Relaxed structures from a DFT study of these cases:
- tricarbonyl(trimethylenemethane)ruthenium adsorbed on a full inhibitor layer of benzotriazole (bound by benzotriazole + NH2* → C6H4N3* + NH3; 3.4 per nm²) on amorphous Si3N4 with 4.3 NH2 and 4.3 NH per nm²
- the reaction N-H* + Ru(tmm)(CO)3 → N-Ru(CO)3(tmm·H)* (Ru(tmm)(CO)3 = tricarbonyl(trimethylenemethane)ruthenium) at a full inhibitor layer of benzotriazole (bound by benzotriazole + NH2* → C6H4N3* + NH3; 3.4 per nm²) on amorphous Si3N4 with 4.3 NH2 and 4.3 NH per nm²
- the reaction Ru(tmm)(CO)3 → Ru(tmm)(CO)2* + CO (Ru(tmm)(CO)3 = tricarbonyl(trimethylenemethane)ruthenium) at a full inhibitor layer of benzotriazole (bound by benzotriazole + NH2* → C6H4N3* + NH3; 3.4 per nm²) on amorphous Si3N4 with 4.3 NH2 and 4.3 NH per nm²
- the reaction [C6H4N3]* + Ru(tmm)(CO)3 → [C6H4N3]Ru(tmm)(CO)2* + CO (Ru(tmm)(CO)3 = tricarbonyl(trimethylenemethane)ruthenium) at a full inhibitor layer of benzotriazole (bound by benzotriazole + NH2* → C6H4N3* + NH3; 3.4 per nm²) on amorphous Si3N4 with 4.3 NH2 and 4.3 NH per nm²
- tricarbonyl(trimethylenemethane)ruthenium adsorbed on a full inhibitor layer of benzotriazole (bound by benzotriazole + NH2* → C6H4N3* + NH3; 3.4 per nm²), less one molecule per cell, on amorphous Si3N4 with 4.3 NH2 and 4.3 NH per nm²
- the reaction N-H* + Ru(tmm)(CO)3 → N-Ru(CO)3(tmm·H)* (Ru(tmm)(CO)3 = tricarbonyl(trimethylenemethane)ruthenium) at a full inhibitor layer of benzotriazole (bound by benzotriazole + NH2* → C6H4N3* + NH3; 3.4 per nm²), less one molecule per cell, on amorphous Si3N4 with 4.3 NH2 and 4.3 NH per nm²
- the reaction Ru(tmm)(CO)3 → Ru(tmm)(CO)2* + CO (Ru(tmm)(CO)3 = tricarbonyl(trimethylenemethane)ruthenium) at a full inhibitor layer of benzotriazole (bound by benzotriazole + NH2* → C6H4N3* + NH3; 3.4 per nm²), less one molecule per cell, on amorphous Si3N4 with 4.3 NH2 and 4.3 NH per nm²
- the reaction [C6H4N3]* + Ru(tmm)(CO)3 → [C6H4N3]Ru(tmm)(CO)2* + CO (Ru(tmm)(CO)3 = tricarbonyl(trimethylenemethane)ruthenium) at a full inhibitor layer of benzotriazole (bound by benzotriazole + NH2* → C6H4N3* + NH3; 3.4 per nm²), less one molecule per cell, on amorphous Si3N4 with 4.3 NH2 and 4.3 NH per nm²

They can include metastable forms and reference structures, such as a clean host or a free molecule. Learned potentials proposed many of the starting structures, and made any amorphous part.

A slab (C31H42N54O3RuSi31), relaxed in r2SCAN+rVV10 with the first 39 atoms held:
162
Lattice="10.7284 0 0 0.5929 10.8538 0 0 0 30" pbc="T T F"
H 2.188 4.547 6
H 5.754 2.33 6.18
H 10.494 4.261 6.169
H 3.997 7.335 6.398
H 6.981 8.052 6.417
H 3.483 2.948 6.589
H 6.258 10.457 6.727
H 5.228 4.859 6.786
Si 1.007 4.577 6.898
H 1.956 8.568 7.009
H 10.335 1.802 7.178
N 3.734 6.919 7.282
Si 5.192 1.868 7.478
N 3.711 2.662 7.536
N 8.811 6.255 7.483
H 2.967 10.382 7.474
N 5.474 0.144 7.553
H 8.732 0.884 7.606
H 11.187 8.916 7.608
N 0.959 6.191 7.706
Si 7.428 7.49 7.714
N 8.138 0.096 7.828
Si 4.791 5.75 7.882
Si 2.231 7.385 7.867
N 10.335 8.554 8.019
N 1.193 3.546 8.275
Si 10.277 6.88 8.401
N 3.258 10.443 8.433
Si 10.619 2.415 8.501
N 6.178 6.616 8.522
Si 6.697 0.455 8.707
N 6.376 2.136 8.839
Si 2.889 3.427 8.774
Si 9.291 9.658 8.783
Si 8.696 4.95 8.914
N 7.897 8.588 8.904
N 9.094 3.269 8.985
N 3.942 4.813 9.137
N 2.371 7.853 9.543
Si 2.26 0.802 9.608
N 0.539 1.146 9.583
Si 3.476 9.26 9.633
Si 7.489 3.035 9.824
N 9.797 5.969 9.794
N 7.271 4.744 9.881
N 3.078 2.274 10.001
N 4.983 8.637 9.976
Si 6.631 8.941 10.022
Si 6.432 6.208 10.218
N 7.127 10.537 10.334
N 9.675 10.504 10.311
Si 3.947 5.093 10.835
N 3.413 10.567 10.79
Si 10.552 0.231 10.928
Si 1.964 7.093 11.12
N 7.021 7.63 11.113
N 5.022 6.298 11.232
N 2.329 5.358 11.337
N 7.753 2.444 11.431
Si 10.019 5.753 11.462
Si 8.465 10.29 11.498
Si 3.668 2.473 11.615
Si 4.724 7.959 11.602
N 4.672 3.807 11.657
N 0.964 9.649 11.663
N 10.511 4.11 11.819
N 0.388 7.032 11.8
N 3.06 8.034 12.093
N 4.741 1.266 12.168
Si 4.363 10.713 12.226
N 10.507 1.354 12.311
Si 9.407 2.759 12.298
Si 1.43 4.252 12.339
N 9.012 8.834 12.385
Si 6.453 1.681 12.451
N 8.638 5.975 12.46
Si 7.973 7.504 12.499
N 2.228 2.737 12.575
H 4.908 4.083 12.619
Si 10.697 8.537 12.574
N 5.259 9.306 12.566
N 7.377 0.333 12.843
Si 2.147 9.35 12.895
Si 1.311 1.411 13.206
N 2.346 0.005 13.278
H 8.599 5.378 13.281
H 5.911 9.348 13.35
H 7.926 10.711 13.734
N 8.873 3.143 13.854
N 0.991 8.685 13.989
N 6.2 2.409 14.121
N 1.245 4.864 14.077
N 7.263 7.635 14.182
H 4.265 8.165 14.304
H 8.604 2.364 14.444
H 9.532 3.712 14.366
N 5.482 3.47 14.451
N 10.734 5.173 14.467
H 2.962 6.988 14.508
N 7.011 8.85 14.686
N 1.118 1.778 14.99
C 3.779 7.5 15.01
N 6.67 1.679 15.131
N 2.111 4.637 15.071
N 7.203 6.632 15.058
O 9.609 10.68 15.147
H 4.504 6.746 15.313
H 3.651 10.242 15.374
C 10.577 10.197 15.509
N 2.253 1.689 15.692
N 10.731 1.915 15.707
C 5.483 3.451 15.803
C 10.771 5.103 15.802
C 6.743 8.628 15.979
C 6.25 2.336 16.225
C 1.367 4.788 16.188
C 6.872 7.237 16.219
C 3.32 8.27 16.205
Ru 1.121 8.971 16.222
C 3.294 9.684 16.227
H 4.264 5.117 16.434
H 8.7 5.308 16.372
C 4.876 4.285 16.748
C 9.712 5.158 16.721
C 10.269 8.092 16.817
H 6.285 10.584 16.785
C 1.844 1.743 16.968
C 0.431 1.878 16.981
C 6.405 9.531 17
H 2.657 6.513 17.206
H 3.417 10.179 17.181
C 2.753 7.58 17.268
C 6.705 6.723 17.516
O 9.343 7.915 17.466
C 6.487 2.066 17.584
C 1.672 4.654 17.558
H 6.854 5.676 17.726
H 7.096 1.224 17.888
H 2.663 4.4 17.894
C 10.038 5.037 18.045
C 1.104 9.534 17.992
C 5.097 4.001 18.077
H 3.651 1.548 18.16
C 2.572 1.649 18.168
C 10.438 1.921 18.185
H 9.361 2.038 18.185
H 2.775 7.986 18.272
C 6.219 9.002 18.252
C 5.908 2.919 18.495
C 0.65 4.826 18.456
C 6.372 7.614 18.506
H 4.657 4.64 18.835
H 9.261 5.097 18.798
H 5.949 9.657 19.073
O 1.027 9.767 19.111
C 1.85 1.693 19.336
C 0.437 1.827 19.345
H 0.859 4.728 19.514
H 6.241 7.255 19.52
H 6.06 2.758 19.556
H 2.367 1.611 20.286
H 10.653 1.842 20.3

A slab (C25H40N52O3RuSi31), relaxed in r2SCAN+rVV10 with the first 39 atoms held:
152
Lattice="10.7284 0 0 0.5929 10.8538 0 0 0 30" pbc="T T F"
H 2.188 4.547 6
H 5.754 2.33 6.18
H 10.494 4.261 6.169
H 3.997 7.335 6.398
H 6.981 8.052 6.417
H 3.483 2.948 6.589
H 6.258 10.457 6.727
H 5.228 4.859 6.786
Si 1.007 4.577 6.898
H 1.956 8.568 7.009
H 10.335 1.802 7.178
N 3.734 6.919 7.282
Si 5.192 1.868 7.478
N 3.711 2.662 7.536
N 8.811 6.255 7.483
H 2.967 10.382 7.474
N 5.474 0.144 7.553
H 8.732 0.884 7.606
H 11.187 8.916 7.608
N 0.959 6.191 7.706
Si 7.428 7.49 7.714
N 8.138 0.096 7.828
Si 4.791 5.75 7.882
Si 2.231 7.385 7.867
N 10.335 8.554 8.019
N 1.193 3.546 8.275
Si 10.277 6.88 8.401
N 3.258 10.443 8.433
Si 10.619 2.415 8.501
N 6.178 6.616 8.522
Si 6.697 0.455 8.707
N 6.376 2.136 8.839
Si 2.889 3.427 8.774
Si 9.291 9.658 8.783
Si 8.696 4.95 8.914
N 7.897 8.588 8.904
N 9.094 3.269 8.985
N 3.942 4.813 9.137
N 2.371 7.853 9.543
Si 2.263 0.798 9.614
N 0.54 1.134 9.556
Si 3.483 9.262 9.634
Si 7.502 3.025 9.844
N 9.805 5.953 9.783
N 7.271 4.737 9.885
N 3.065 2.271 10.011
N 4.978 8.634 10.017
Si 6.635 8.925 10.033
Si 6.42 6.193 10.213
N 7.1 10.535 10.342
N 9.643 10.521 10.315
Si 3.928 5.099 10.825
N 3.429 10.567 10.806
Si 10.53 0.253 10.89
Si 1.955 7.081 11.104
N 7.042 7.59 11.081
N 5.012 6.292 11.24
N 2.297 5.346 11.271
Si 10.03 5.748 11.444
N 7.804 2.451 11.459
Si 8.418 10.358 11.514
Si 3.67 2.453 11.63
N 4.635 3.8 11.602
Si 4.692 7.943 11.631
N 0.97 9.671 11.605
N 11.096 7.06 11.739
N 10.517 4.117 11.846
N 3.032 7.998 12.139
N 4.744 1.271 12.251
N 10.507 1.35 12.26
Si 9.429 2.752 12.314
Si 1.441 4.239 12.307
Si 4.388 10.704 12.254
Si 10.637 8.577 12.436
N 8.952 8.871 12.365
H 5.103 4.026 12.479
N 8.686 5.995 12.466
Si 7.96 7.502 12.474
Si 6.465 1.787 12.571
N 2.22 2.718 12.604
N 5.277 9.273 12.596
N 7.391 0.394 12.907
Si 2.135 9.355 12.855
Si 1.289 1.376 13.185
H 8.646 5.429 13.307
N 2.943 10.83 13.31
H 5.667 9.202 13.536
H 7.895 10.691 13.749
N 6.2 2.923 13.805
N 9.055 3.128 13.941
N 1.442 5.077 13.922
N 0.86 8.796 13.864
N 7.21 7.45 14.145
H 6.962 3.479 14.169
H 5.397 2.852 14.409
H 9.696 3.774 14.397
N 2.59 5.449 14.468
H 8.82 2.356 14.554
N 0.337 5.357 14.61
H 0.916 8.2 14.674
N 7.215 6.298 14.816
N 0.821 1.683 14.899
N 6.852 8.527 14.853
N 10.735 0.82 15.501
N 1.273 2.695 15.641
C 2.216 6.033 15.625
C 0.798 5.974 15.715
O 7.262 0.955 16.081
C 6.828 6.64 16.056
C 6.587 8.04 16.079
H 4.166 3.168 16.515
C 2.981 6.66 16.622
H 4.06 6.713 16.552
H 3.615 0.788 16.835
C 10.638 1.301 16.753
C 0.685 2.491 16.835
C 10.838 6.541 16.802
H 9.757 6.496 16.868
C 6.692 1.3 17.012
H 6.87 4.787 17.186
C 6.676 5.852 17.209
C 6.149 8.682 17.249
H 5.94 9.743 17.267
C 4.266 3.26 17.59
C 2.292 7.212 17.678
C 0.876 7.155 17.766
H 9.967 10.739 17.81
C 9.945 0.804 17.872
C 3.709 0.935 17.905
C 0.743 3.239 18.025
H 4.353 4.271 17.968
H 1.315 4.157 18.082
C 6.264 6.5 18.348
C 3.659 2.267 18.417
C 5.996 7.894 18.364
H 3.352 0.125 18.53
H 2.843 7.714 18.464
Ru 5.685 1.8 18.564
H 11.119 7.613 18.62
C 10.031 1.538 19.03
C 10.773 2.747 19.101
C 6.918 3.055 19.311
H 6.138 5.94 19.267
H 5.671 8.345 19.293
C 6.28 0.364 19.67
C 3.928 2.394 19.815
O 7.622 3.807 19.81
H 9.513 1.196 19.918
H 10.783 3.293 20.037
H 4.005 3.387 20.24
O 7.219 10.375 20.364
H 3.578 1.616 20.483

A slab (C25H40N52O3RuSi31), relaxed in r2SCAN+rVV10 with the first 39 atoms held:
152
Lattice="10.7284 0 0 0.5929 10.8538 0 0 0 30" pbc="T T F"
H 2.188 4.547 6
H 5.754 2.33 6.18
H 10.494 4.261 6.169
H 3.997 7.335 6.398
H 6.981 8.052 6.417
H 3.483 2.948 6.589
H 6.258 10.457 6.727
H 5.228 4.859 6.786
Si 1.007 4.577 6.898
H 1.956 8.568 7.009
H 10.335 1.802 7.178
N 3.734 6.919 7.282
Si 5.192 1.868 7.478
N 3.711 2.662 7.536
N 8.811 6.255 7.483
H 2.967 10.382 7.474
N 5.474 0.144 7.553
H 8.732 0.884 7.606
H 11.187 8.916 7.608
N 0.959 6.191 7.706
Si 7.428 7.49 7.714
N 8.138 0.096 7.828
Si 4.791 5.75 7.882
Si 2.231 7.385 7.867
N 10.335 8.554 8.019
N 1.193 3.546 8.275
Si 10.277 6.88 8.401
N 3.258 10.443 8.433
Si 10.619 2.415 8.501
N 6.178 6.616 8.522
Si 6.697 0.455 8.707
N 6.376 2.136 8.839
Si 2.889 3.427 8.774
Si 9.291 9.658 8.783
Si 8.696 4.95 8.914
N 7.897 8.588 8.904
N 9.094 3.269 8.985
N 3.942 4.813 9.137
N 2.371 7.853 9.543
Si 2.263 0.798 9.614
N 0.54 1.134 9.556
Si 3.483 9.262 9.635
Si 7.502 3.025 9.844
N 9.805 5.953 9.783
N 7.271 4.737 9.886
N 3.065 2.271 10.011
N 4.978 8.634 10.018
Si 6.635 8.925 10.033
Si 6.42 6.193 10.212
N 7.1 10.535 10.342
N 9.643 10.521 10.315
Si 3.928 5.099 10.824
N 3.429 10.567 10.806
Si 10.53 0.253 10.89
Si 1.955 7.081 11.104
N 7.042 7.59 11.079
N 5.012 6.291 11.24
N 2.297 5.346 11.272
Si 10.03 5.748 11.444
N 7.804 2.451 11.459
Si 8.418 10.358 11.514
Si 3.67 2.453 11.63
N 4.636 3.8 11.602
Si 4.692 7.942 11.632
N 0.97 9.671 11.605
N 11.096 7.059 11.74
N 10.517 4.116 11.845
N 3.032 7.998 12.139
N 4.744 1.27 12.25
N 10.507 1.35 12.261
Si 9.429 2.752 12.313
Si 1.441 4.238 12.307
Si 4.388 10.704 12.255
Si 10.637 8.576 12.436
N 8.952 8.87 12.364
H 5.104 4.027 12.478
N 8.686 5.995 12.465
Si 7.96 7.501 12.473
Si 6.465 1.786 12.572
N 2.22 2.717 12.604
N 5.277 9.273 12.598
N 7.391 0.393 12.907
Si 2.134 9.356 12.855
Si 1.289 1.376 13.186
H 8.642 5.424 13.302
N 2.943 10.83 13.311
H 5.662 9.201 13.539
H 7.894 10.689 13.748
N 6.199 2.918 13.808
N 9.054 3.128 13.94
N 1.439 5.075 13.922
N 0.86 8.797 13.864
N 7.204 7.448 14.14
H 6.954 3.486 14.168
H 5.386 2.861 14.401
H 9.696 3.773 14.396
N 2.583 5.45 14.473
H 8.813 2.359 14.552
N 0.33 5.352 14.606
H 0.916 8.203 14.676
N 7.177 6.288 14.796
N 0.824 1.683 14.901
N 6.873 8.526 14.858
N 10.742 0.818 15.504
N 1.276 2.697 15.641
C 2.204 6.034 15.628
C 0.785 5.971 15.712
C 6.797 6.625 16.04
O 7.281 0.962 16.076
C 6.593 8.031 16.079
H 4.143 3.141 16.525
C 2.961 6.667 16.626
H 4.04 6.726 16.56
H 3.627 0.75 16.83
C 10.649 1.298 16.758
C 0.692 2.489 16.837
C 10.819 6.534 16.797
H 9.738 6.483 16.86
C 6.701 1.299 17.004
H 6.786 4.758 17.147
C 6.623 5.828 17.183
C 6.173 8.671 17.256
H 5.996 9.737 17.288
C 4.246 3.226 17.601
C 2.266 7.217 17.679
C 0.85 7.152 17.763
H 9.988 10.73 17.82
C 9.963 0.797 17.879
C 3.721 0.892 17.902
C 0.752 3.238 18.026
H 4.318 4.236 17.985
H 1.322 4.158 18.082
C 6.229 6.474 18.33
C 3.654 2.22 18.422
C 6 7.874 18.363
H 3.378 0.072 18.521
H 2.812 7.724 18.466
Ru 5.687 1.779 18.559
H 11.088 7.606 18.616
C 10.051 1.532 19.037
C 10.789 2.744 19.105
H 6.087 5.907 19.242
C 6.912 3.043 19.304
H 5.689 8.324 19.298
C 6.308 0.344 19.651
C 3.929 2.34 19.821
O 7.613 3.8 19.801
H 9.538 1.187 19.928
H 10.8 3.29 20.041
H 3.994 3.331 20.252
O 7.264 10.353 20.336
H 3.593 1.553 20.485

A slab (C25H40N52O3RuSi31), relaxed in r2SCAN+rVV10 with the first 39 atoms held:
152
Lattice="10.7284 0 0 0.5929 10.8538 0 0 0 30" pbc="T T F"
H 2.188 4.547 6
H 5.754 2.33 6.18
H 10.494 4.261 6.169
H 3.997 7.335 6.398
H 6.981 8.052 6.417
H 3.483 2.948 6.589
H 6.258 10.457 6.727
H 5.228 4.859 6.786
Si 1.007 4.577 6.898
H 1.956 8.568 7.009
H 10.335 1.802 7.178
N 3.734 6.919 7.282
Si 5.192 1.868 7.478
N 3.711 2.662 7.536
N 8.811 6.255 7.483
H 2.967 10.382 7.474
N 5.474 0.144 7.553
H 8.732 0.884 7.606
H 11.187 8.916 7.608
N 0.959 6.191 7.706
Si 7.428 7.49 7.714
N 8.138 0.096 7.828
Si 4.791 5.75 7.882
Si 2.231 7.385 7.867
N 10.335 8.554 8.019
N 1.193 3.546 8.275
Si 10.277 6.88 8.401
N 3.258 10.443 8.433
Si 10.619 2.415 8.501
N 6.178 6.616 8.522
Si 6.697 0.455 8.707
N 6.376 2.136 8.839
Si 2.889 3.427 8.774
Si 9.291 9.658 8.783
Si 8.696 4.95 8.914
N 7.897 8.588 8.904
N 9.094 3.269 8.985
N 3.942 4.813 9.137
N 2.371 7.853 9.543
Si 2.277 0.804 9.616
N 0.557 1.157 9.568
Si 3.483 9.262 9.636
Si 7.498 3.025 9.845
N 9.794 5.963 9.79
N 7.269 4.736 9.887
N 3.08 2.283 10.02
N 4.98 8.638 10.034
Si 6.637 8.916 10.036
Si 6.413 6.19 10.215
N 7.099 10.531 10.336
N 9.651 10.573 10.293
Si 3.911 5.099 10.817
N 3.454 10.572 10.792
Si 10.543 0.271 10.894
Si 1.95 7.081 11.107
N 7.028 7.579 11.087
N 4.995 6.288 11.231
N 2.282 5.338 11.26
N 7.778 2.45 11.466
Si 10.011 5.764 11.456
N 0.99 9.665 11.543
Si 8.434 10.365 11.482
Si 3.661 2.459 11.647
N 4.636 3.814 11.644
Si 4.684 7.936 11.64
N 11.095 7.065 11.749
N 10.494 4.12 11.841
N 3.022 7.999 12.143
N 4.747 1.267 12.229
Si 4.396 10.692 12.246
N 10.513 1.355 12.295
Si 9.418 2.756 12.321
Si 1.419 4.242 12.308
N 8.964 8.873 12.264
Si 10.634 8.604 12.399
H 4.975 4.184 12.522
N 8.664 6.014 12.493
Si 7.951 7.536 12.48
Si 6.457 1.729 12.56
N 2.215 2.729 12.62
N 5.281 9.252 12.633
Si 2.127 9.375 12.836
N 7.412 0.371 12.895
Si 1.311 1.364 13.225
N 2.957 10.829 13.272
H 8.743 5.502 13.365
H 5.316 9.107 13.639
H 7.908 10.63 13.712
N 0.813 8.912 13.83
N 8.998 3.169 13.931
N 1.389 5.135 13.881
N 6.23 2.712 14.002
H 5.321 3.153 14.073
H 6.974 3.404 14.121
N 7.298 7.687 14.165
H 9.703 3.744 14.391
N 2.519 5.637 14.361
N 11.003 5.44 14.54
H 8.763 2.403 14.551
N 6.482 6.801 14.746
H 0.779 8.529 14.759
N 1.029 1.578 14.994
N 7.903 8.556 14.983
C 2.116 6.347 15.434
N 0.757 2.773 15.518
C 5.076 0.112 15.637
C 0.707 6.2 15.561
O 5.035 9.997 15.599
N 1.119 0.561 15.854
C 7.794 0.779 15.977
Ru 6.127 1.627 15.987
O 8.85 0.322 16.072
H 4.39 3.913 16.072
C 6.55 7.125 16.058
H 3.881 7.406 16.127
C 7.45 8.216 16.204
C 2.829 7.213 16.276
H 6.878 4.32 16.429
C 10.722 6.849 16.583
C 4.508 3.026 16.689
H 9.649 6.735 16.683
C 0.637 2.527 16.833
C 0.865 1.138 17.041
H 3.585 2.536 16.982
C 6.884 3.436 17.055
H 5.207 5.752 17.089
C 5.904 6.572 17.18
C 2.117 7.847 17.264
C 0.719 7.657 17.427
C 5.651 2.901 17.538
C 7.75 8.755 17.469
H 7.787 3.272 17.632
H 8.456 9.565 17.579
H 10.904 4.449 17.745
C 0.337 3.39 17.903
H 2.638 8.529 17.926
C 5.792 1.595 18.135
H 10.935 8.188 18.221
C 0.787 0.582 18.331
H 4.895 1.07 18.443
C 6.196 7.122 18.404
C 7.114 8.193 18.547
H 1.54 10.378 18.492
H 6.679 1.393 18.724
C 0.262 2.822 19.152
H 5.719 6.721 19.289
C 0.484 1.435 19.363
O 3.384 5.117 19.371
H 7.314 8.576 19.541
C 3.407 4.044 19.715
H 10.759 3.446 20.007
H 0.413 1.047 20.372

A slab (C24H40N52O2RuSi31), relaxed in r2SCAN+rVV10 with the first 39 atoms held:
150
Lattice="10.7284 0 0 0.5929 10.8538 0 0 0 30" pbc="T T F"
H 2.188 4.547 6
H 5.754 2.33 6.18
H 10.494 4.261 6.169
H 3.997 7.335 6.398
H 6.981 8.052 6.417
H 3.483 2.948 6.589
H 6.258 10.457 6.727
H 5.228 4.859 6.786
Si 1.007 4.577 6.898
H 1.956 8.568 7.009
H 10.335 1.802 7.178
N 3.734 6.919 7.282
Si 5.192 1.868 7.478
N 3.711 2.662 7.536
N 8.811 6.255 7.483
H 2.967 10.382 7.474
N 5.474 0.144 7.553
H 8.732 0.884 7.606
H 11.187 8.916 7.608
N 0.959 6.191 7.706
Si 7.428 7.49 7.714
N 8.138 0.096 7.828
Si 4.791 5.75 7.882
Si 2.231 7.385 7.867
N 10.335 8.554 8.019
N 1.193 3.546 8.275
Si 10.277 6.88 8.401
N 3.258 10.443 8.433
Si 10.619 2.415 8.501
N 6.178 6.616 8.522
Si 6.697 0.455 8.707
N 6.376 2.136 8.839
Si 2.889 3.427 8.774
Si 9.291 9.658 8.783
Si 8.696 4.95 8.914
N 7.897 8.588 8.904
N 9.094 3.269 8.985
N 3.942 4.813 9.137
N 2.371 7.853 9.543
Si 2.277 0.804 9.615
N 0.557 1.155 9.566
Si 3.483 9.262 9.635
Si 7.498 3.025 9.845
N 9.794 5.962 9.789
N 7.269 4.736 9.886
N 3.079 2.284 10.021
N 4.98 8.639 10.034
Si 6.637 8.917 10.035
Si 6.414 6.191 10.215
N 7.099 10.531 10.336
N 9.651 10.57 10.294
Si 3.913 5.1 10.818
N 3.454 10.572 10.792
Si 10.544 0.269 10.894
Si 1.95 7.082 11.108
N 7.029 7.58 11.085
N 4.997 6.288 11.232
N 2.287 5.342 11.269
N 7.779 2.451 11.467
Si 10.01 5.763 11.455
N 0.987 9.665 11.549
Si 8.434 10.363 11.484
Si 3.661 2.461 11.649
N 4.638 3.814 11.643
Si 4.685 7.937 11.64
N 11.095 7.063 11.746
N 10.495 4.121 11.842
N 3.023 8 12.144
N 4.746 1.269 12.231
Si 4.395 10.694 12.246
N 10.515 1.356 12.29
Si 9.421 2.755 12.322
Si 1.42 4.247 12.314
N 8.964 8.872 12.271
Si 10.634 8.6 12.403
H 4.98 4.183 12.521
N 8.661 6.012 12.49
Si 7.95 7.534 12.479
Si 6.458 1.729 12.561
N 2.216 2.734 12.623
N 5.282 9.254 12.632
Si 2.128 9.374 12.839
N 7.411 0.37 12.896
Si 1.309 1.369 13.223
N 2.955 10.831 13.27
H 8.755 5.509 13.366
H 5.325 9.112 13.638
H 7.903 10.628 13.712
N 0.818 8.896 13.833
N 9.006 3.149 13.935
N 1.365 5.135 13.892
N 6.231 2.711 14.005
H 5.32 3.147 14.079
H 6.972 3.405 14.124
N 7.281 7.675 14.157
H 9.7 3.733 14.4
N 2.477 5.603 14.444
H 8.77 2.379 14.55
N 10.954 5.429 14.513
N 6.488 6.764 14.73
H 0.796 8.49 14.753
N 1.03 1.584 14.991
N 7.846 8.567 14.98
N 0.822 2.781 15.543
C 2.032 6.273 15.527
C 5.066 0.126 15.643
C 0.617 6.146 15.579
O 4.999 10.028 15.607
N 1.099 0.549 15.831
C 7.807 0.75 15.97
Ru 6.15 1.619 15.991
C 6.53 7.093 16.041
O 8.854 0.275 16.081
H 4.433 3.912 16.106
C 7.391 8.213 16.197
H 6.944 4.296 16.428
H 3.777 7.241 16.388
C 2.713 7.07 16.46
H 9.51 6.654 16.63
C 10.588 6.758 16.591
C 4.555 3.029 16.728
C 0.733 2.514 16.858
C 0.905 1.113 17.033
H 3.634 2.551 17.039
C 6.947 3.41 17.051
H 5.239 5.664 17.06
C 5.901 6.511 17.158
C 1.959 7.663 17.444
C 0.551 7.505 17.516
C 7.663 8.757 17.466
C 5.713 2.892 17.555
H 7.855 3.236 17.618
H 8.338 9.592 17.585
H 0.4 4.436 17.825
C 0.519 3.367 17.956
C 5.85 1.582 18.145
H 2.458 8.284 18.179
C 0.852 0.532 18.313
H 10.733 8.003 18.309
C 6.167 7.063 18.386
H 1.561 10.319 18.441
H 4.953 1.062 18.462
C 7.043 8.168 18.539
H 6.744 1.369 18.72
C 0.474 2.778 19.196
H 5.704 6.636 19.268
C 0.635 1.378 19.372
H 7.225 8.553 19.536
H 0.312 3.395 20.072
H 0.586 0.974 20.377
